Relaxed surfaces of Ni2P2O7 (C2/m)

Miller indices refer to the conventional cell with roughly a = 6.4 Å, b = 8.2 Å, c = 4.5 Å, beta = 102.7°. A slab's termination, or an adsorbate's site, needn't be the most stable one. Unless it was free, the lattice is the bulk crystal's, which may come from another functional.

A (110) slab (12 Ni, 42 O and 12 P atoms), relaxed in r2SCAN+U:
66
Lattice="4.4722 0 0 -1.4335 10.3666 0 0 0 27.8015" pbc="T T F"
O 0.607 2.203 6.891
O -0.109 7.386 6.891
O 2.108 4.299 7.164
O 1.392 9.482 7.164
Ni 3.752 0.852 7.542
Ni 3.036 6.035 7.542
P 1.496 3.056 7.775
P 0.78 8.239 7.776
O 2.524 2.148 8.504
O 1.807 7.331 8.504
O 0.522 3.544 8.945
O -0.195 8.727 8.945
O -0.012 0.515 9.344
O -0.729 5.698 9.344
P 0.06 4.581 10.026
P -0.656 9.764 10.026
Ni 3.035 1.775 10.501
Ni 2.318 6.958 10.501
O 1.294 5.171 10.705
O 0.577 10.354 10.705
O 3.697 3.691 10.946
O 2.98 8.874 10.946
O 4.13 0.971 12.005
O 1.652 2.535 11.979
O 3.413 6.154 12.006
O 0.935 7.718 11.979
Ni 2.323 4.473 12.33
Ni 1.607 9.656 12.33
P 0.811 1.566 12.801
P 0.094 6.75 12.801
O 1.651 0.512 13.51
O 0.934 5.695 13.511
O 0.086 2.407 13.901
O -0.631 7.591 13.901
O 2.993 4.303 14.291
O 2.276 9.486 14.291
P 3.833 3.248 15.001
P 3.116 8.432 15.001
Ni 2.32 0.342 15.472
Ni 1.604 5.526 15.472
O 2.992 2.28 15.823
O 0.514 3.844 15.796
O 2.275 7.463 15.823
O -0.203 9.027 15.796
O 0.947 1.124 16.855
O 0.23 6.308 16.856
O 2.633 4.827 17.097
O 1.917 10.01 17.096
Ni 1.609 3.04 17.301
Ni 0.892 8.223 17.301
P 0.111 0.234 17.776
P -0.606 5.417 17.776
O 0.183 4.3 18.458
O -0.533 9.483 18.457
O 4.122 1.271 18.856
O 3.405 6.454 18.856
O 2.12 2.667 19.298
O 1.403 7.85 19.297
P 3.148 1.759 20.026
P 2.431 6.943 20.026
Ni 0.892 3.963 20.26
Ni 0.175 9.146 20.26
O 2.535 0.515 20.638
O 1.818 5.699 20.638
O 4.036 2.612 20.911
O 3.32 7.796 20.911

A (021) slab (16 Ni, 56 O and 16 P atoms), relaxed in r2SCAN+U with the first 40 atoms held:
88
Lattice="6.4343 0 0 1.9928 12.0063 0 0 0 26.476" pbc="T T F"
O 3.71 4.778 11.089
O 7.923 10.781 11.089
Ni 5.438 0.729 11.359
Ni 3.217 6.732 11.359
P 1.013 4.382 11.463
P 5.226 10.386 11.463
O 4.182 2.341 11.645
O 1.961 8.344 11.645
O 5.936 4.091 11.739
O 3.715 10.094 11.739
O 1.256 5.841 11.834
O 5.469 11.844 11.834
P 4.425 3.799 12.016
P 2.204 9.802 12.016
Ni 2.221 1.45 12.12
Ni 6.434 7.453 12.12
O 1.728 3.403 12.39
O 5.942 9.406 12.39
O 0.259 0.926 12.984
O 4.473 6.929 12.984
O 4.182 4.089 13.492
O 1.961 10.092 13.492
O 2.713 1.612 14.086
O 6.927 7.615 14.086
Ni 2.221 3.565 14.356
Ni 6.434 9.569 14.356
P 6.451 1.216 14.46
P 4.23 7.219 14.46
O 0.965 5.178 14.642
O 5.178 11.181 14.642
O 4.94 0.924 14.737
O 2.719 6.928 14.737
O 6.694 2.674 14.831
O 4.473 8.677 14.831
P 3.429 0.633 15.013
P 1.208 6.636 15.013
Ni 5.438 4.286 15.117
Ni 3.217 10.29 15.117
O 0.732 0.237 15.387
O 4.945 6.24 15.387
O 4.079 1.023 7.043
O 1.858 7.026 7.043
O 0.635 2.032 8.126
O 4.849 8.036 8.126
P 4.15 1.459 8.432
P 1.929 7.462 8.432
Ni 6.291 3.748 8.617
Ni 4.07 9.751 8.617
O 4.476 2.99 8.706
O 5.285 5.558 8.663
O 2.255 8.994 8.706
O 3.064 11.561 8.663
P 1.239 1.046 9.095
Ni 3.466 4.71 9.14
P 5.453 7.049 9.095
Ni 7.679 10.713 9.14
O 2.769 1.345 9.226
O 6.983 7.348 9.226
O 5.017 0.564 9.362
O 2.797 6.567 9.362
O 1.263 4.112 9.97
O 5.477 10.115 9.97
O 0.846 1.247 10.57
O 5.06 7.25 10.57
O 3.595 3.768 15.906
O 7.809 9.772 15.906
O 3.179 0.903 16.506
O 7.392 6.906 16.506
O 5.858 4.451 17.114
O 3.638 10.454 17.114
Ni 0.976 0.305 17.336
O 1.672 3.67 17.25
Ni 5.189 6.308 17.336
O 5.886 9.673 17.25
P 3.202 3.969 17.381
P 7.416 9.972 17.381
O 6.4 2.025 17.77
O 3.37 5.46 17.813
O 4.179 8.028 17.77
O 7.584 11.463 17.813
Ni 4.585 1.268 17.859
Ni 2.364 7.271 17.859
P 6.726 3.557 18.044
P 4.505 9.56 18.044
O 3.806 2.983 18.35
O 1.585 8.986 18.35
O 6.797 3.992 19.433
O 4.576 9.995 19.433

A (111) slab (16 Ni, 56 O and 16 P atoms), relaxed in r2SCAN+U:
88
Lattice="8.6153 0 0 3.0657 8.8726 0 0 0 25.5097" pbc="T T F"
O 7.244 0.627 7.06
O 4.47 5.063 7.06
O 9.511 3.957 7.48
O 6.737 8.394 7.48
O 6.978 3.996 7.842
O 4.204 8.433 7.842
Ni 2.831 3.492 7.884
Ni 8.672 7.929 7.884
P 8.221 0.073 8.088
O 2.425 1.657 8.13
P 5.446 4.509 8.088
O 8.265 6.094 8.13
P 2.643 0.198 8.339
P 8.483 4.635 8.339
O 4.851 3.122 8.45
O 10.691 7.558 8.45
Ni 6.434 1.981 8.844
Ni 3.659 6.417 8.844
O 8.288 1.167 9.168
O 5.513 5.603 9.169
O 5.531 0.257 9.461
O 2.756 4.693 9.461
O 8.586 4.227 9.829
O 5.811 8.663 9.829
Ni 8.811 2.362 10.728
O 6.493 2.704 10.734
Ni 6.037 6.798 10.728
O 3.719 7.14 10.735
O 2.313 2.642 10.882
P 2.848 4.073 10.865
O 8.154 7.079 10.882
P 8.689 8.509 10.864
O 4.38 4.042 11.185
O 10.221 8.478 11.185
O 0.714 0.633 11.704
Ni 2.811 0.797 11.721
P 5.849 3.711 11.666
O 6.555 5.07 11.704
Ni 8.652 5.234 11.721
P 3.075 8.147 11.666
O 4.945 0.535 11.885
O 2.17 4.971 11.886
O 8.524 3.35 12.446
O 5.75 7.786 12.446
O 5.64 3.133 13.064
O 2.865 7.569 13.064
O 3.379 1.511 13.624
O 9.219 5.948 13.624
Ni 5.513 1.249 13.788
O 7.61 1.413 13.805
P 8.316 2.772 13.843
Ni 2.738 5.685 13.788
O 4.835 5.85 13.805
P 5.541 7.208 13.843
O 1.17 2.441 14.324
O 7.01 6.877 14.325
P 2.701 2.41 14.645
O 3.236 3.84 14.627
P 8.542 6.846 14.645
O 9.076 8.277 14.627
O 7.671 3.779 14.775
Ni 5.353 4.121 14.782
O 4.896 8.215 14.775
Ni 11.194 8.557 14.782
O 5.579 2.256 15.68
O 2.804 6.692 15.681
O 2.793 1.79 16.049
O 8.634 6.226 16.049
O 8.652 0.88 16.341
O 5.877 5.316 16.341
Ni 1.891 0.066 16.665
Ni 7.731 4.502 16.665
O 9.314 3.361 17.06
O 6.539 7.797 17.06
P 5.681 1.848 17.171
P 2.907 6.285 17.171
O 5.9 0.389 17.38
P 8.719 1.974 17.422
O 3.125 4.826 17.38
P 5.944 6.41 17.422
Ni 2.718 2.991 17.626
Ni 8.558 7.427 17.626
O 7.186 2.486 17.668
O 4.412 6.923 17.668
O 4.654 2.525 18.03
O 10.494 6.962 18.03
O 1.08 1.419 18.45
O 6.92 5.856 18.45

A (001) slab (12 Ni, 42 O and 12 P atoms), relaxed in r2SCAN+U:
66
Lattice="6.4343 0 0 0 8.2536 0 0 0 27.0593" pbc="T T F"
Ni 3.109 1.549 7.529
Ni 6.327 5.676 7.529
O 1.332 1.291 7.946
O 4.173 2.989 7.884
O 4.55 5.418 7.946
O 0.956 7.115 7.884
O 0.679 4.104 8.188
O 3.897 8.231 8.188
P 0.975 0.076 8.785
P 4.192 4.203 8.785
O 6.001 0.37 9.392
O 2.784 4.498 9.392
P 4.468 0.052 9.595
P 1.251 4.179 9.595
O 5.027 4.059 10.054
O 1.81 8.186 10.054
O 4.069 1.309 10.387
O 1.1 2.892 10.382
O 0.852 5.436 10.387
O 4.316 7.018 10.382
Ni 2.234 1.517 11.349
Ni 5.451 5.644 11.349
Ni 5.396 2.567 11.36
Ni 2.179 6.694 11.361
O 0.252 1.269 12.307
O 3.489 2.854 12.345
O 3.469 5.396 12.307
O 0.272 6.98 12.345
O 5.93 4.1 12.58
O 2.713 8.227 12.58
P 0.018 0.006 13.131
P 3.235 4.133 13.131
O 4.94 0 13.53
O 1.723 4.127 13.53
P 0.21 4.121 13.928
P 3.427 8.247 13.929
O 0.732 0.026 14.479
O 3.95 4.153 14.479
O 3.173 1.273 14.715
O 6.39 5.4 14.715
O 6.41 2.858 14.752
O 3.193 6.985 14.752
Ni 1.266 1.56 15.699
Ni 4.429 2.61 15.71
Ni 4.484 5.687 15.699
Ni 1.211 6.737 15.71
O 5.564 1.235 16.677
O 2.593 2.818 16.672
O 2.346 5.362 16.677
O 5.81 6.945 16.673
O 1.635 0.068 17.005
O 4.852 4.194 17.005
P 2.194 4.075 17.464
P 5.411 8.202 17.464
O 0.662 3.756 17.668
O 3.879 7.884 17.668
P 5.687 4.05 18.275
P 2.47 8.178 18.274
O 5.983 0.023 18.871
O 2.766 4.15 18.871
O 5.329 2.835 19.113
O 2.113 6.962 19.113
O 2.489 1.139 19.175
O 5.707 5.265 19.175
Ni 3.552 2.578 19.531
Ni 0.336 6.704 19.53

A (010) slab (8 Ni, 28 O and 8 P atoms), relaxed in r2SCAN+U:
44
Lattice="4.4722 0 0 -1.4335 6.2726 0 0 0 29.4383" pbc="T T F"
O 0.702 1.74 7.18
O 2.337 4.532 7.18
Ni -0.717 3.136 7.251
O 2.236 0 8.021
P 1.507 1.361 8.407
P 1.531 4.912 8.407
O 2.704 2.299 8.65
O 0.335 3.974 8.65
O 0.708 1.267 9.697
O 2.33 5.006 9.697
Ni -0.717 3.136 10.131
Ni 0 0 11.089
O 3.106 1.709 11.404
O -0.067 4.564 11.404
O 1.098 0.754 12.644
O 1.941 5.519 12.644
P 2.251 1.752 12.666
O 1.519 3.136 12.668
P 0.788 4.52 12.666
O 3.082 1.688 13.942
O -0.044 4.585 13.942
Ni 0 0 14.184
Ni -0.717 3.136 15.257
O 0.673 1.449 15.498
O 2.366 4.824 15.498
O 2.236 0 16.772
P 1.505 1.384 16.774
O 2.657 2.383 16.797
O 0.381 3.89 16.797
P 1.534 4.888 16.774
O 0.65 1.427 18.036
O 2.389 4.845 18.036
Ni -0.717 3.136 18.352
Ni 0 0 19.31
O 3.047 1.869 19.743
O -0.008 4.403 19.743
O 1.052 0.837 20.79
O 1.987 5.435 20.79
P 2.248 1.775 21.033
P 0.79 4.497 21.033
O 1.519 3.136 21.419
Ni 0 0 22.189
O 3.054 1.396 22.26
O -0.015 4.877 22.26

A (11-2) slab (20 Ni, 70 O and 20 P atoms), relaxed in r2SCAN+U with the first 54 atoms held:
110
Lattice="10.4652 0 0 3.1659 10.3284 0 0 0 26.5624" pbc="T T F"
O 4.851 0.89 11.004
O 10.083 0.89 11.004
O 4.834 6.028 11.022
O 10.067 6.028 11.022
O 6.203 4.036 11.139
O 11.436 4.036 11.139
O 2.339 2.045 11.256
O 7.572 2.045 11.256
O 2.323 7.183 11.274
O 7.555 7.183 11.274
Ni 1.428 0.314 11.811
Ni 6.661 0.314 11.811
O 4.328 8.6 11.934
O 9.561 8.6 11.934
P 5.274 4.947 12.006
P 10.507 4.947 12.006
P 3.176 7.726 12.414
P 8.409 7.726 12.414
O 4.122 4.073 12.486
O 9.355 4.073 12.486
Ni 3.856 2.03 12.61
Ni 9.088 2.03 12.61
O 6.127 5.49 13.146
O 11.36 5.49 13.146
O 2.945 0.299 13.164
O 8.178 0.299 13.164
O 7.48 8.637 13.281
O 12.712 8.637 13.281
O 5.666 1.455 13.416
O 10.899 1.455 13.416
O 3.616 6.645 13.398
O 8.848 6.645 13.398
Ni 2.705 4.915 13.953
Ni 7.938 4.915 13.953
O 2.439 2.872 14.076
O 7.671 2.872 14.076
P 6.551 9.547 14.148
P 11.783 9.547 14.148
P 1.287 1.998 14.556
P 6.519 1.998 14.556
O 5.399 8.673 14.628
O 10.631 8.673 14.628
Ni 5.132 6.63 14.752
Ni 10.365 6.63 14.752
O 4.222 4.9 15.306
O 9.454 4.9 15.306
O 7.404 10.09 15.288
O 12.637 10.09 15.288
O 5.59 2.908 15.423
O 10.823 2.908 15.423
O 1.727 0.917 15.54
O 6.959 0.917 15.54
O 6.943 6.055 15.558
O 12.175 6.055 15.558
O 2.522 7.796 7.569
O 7.754 7.794 7.571
O 4.387 9.645 7.564
O 9.619 9.645 7.563
Ni 1.842 0.999 8.122
Ni 7.074 0.999 8.122
P 3.574 8.559 8.261
P 8.807 8.559 8.262
O 3.686 1.013 8.7
O 8.919 1.013 8.7
O 1.22 2.517 9.08
O 6.452 2.517 9.08
O 4.481 7.549 9.052
O 9.714 7.549 9.052
O 2.949 9.34 9.536
O 8.182 9.34 9.536
O 2.994 4.149 9.808
O 8.226 4.149 9.808
Ni 3.364 6.052 9.751
Ni 8.597 6.052 9.75
P 4.047 0.182 9.913
P 9.28 0.182 9.912
P 1.945 3.153 10.257
P 7.177 3.153 10.257
O 5.952 9.797 10.448
O 11.185 9.797 10.448
Ni 5.664 7.845 10.604
Ni 10.897 7.845 10.604
Ni 4.062 9.428 15.958
Ni 9.295 9.428 15.959
O 3.774 7.476 16.114
O 9.007 7.476 16.114
P 4.616 3.792 16.306
P 9.849 3.792 16.306
P 2.514 6.762 16.65
P 7.746 6.762 16.65
Ni 3.197 0.893 16.812
Ni 8.429 0.893 16.812
O 3.567 2.796 16.754
O 8.799 2.796 16.754
O 6.777 7.933 17.026
O 12.01 7.933 17.026
O 5.341 4.428 17.482
O 10.574 4.427 17.482
O 5.245 9.724 17.51
O 10.479 9.724 17.51
O 2.875 5.932 17.863
O 8.107 5.932 17.863
P 6.153 8.714 18.3
P 11.385 8.714 18.301
Ni 4.719 5.946 18.44
Ni 9.951 5.945 18.44
O 5.341 7.629 18.999
O 10.572 7.628 18.998
O 7.205 9.479 18.991
O 12.437 9.478 18.994
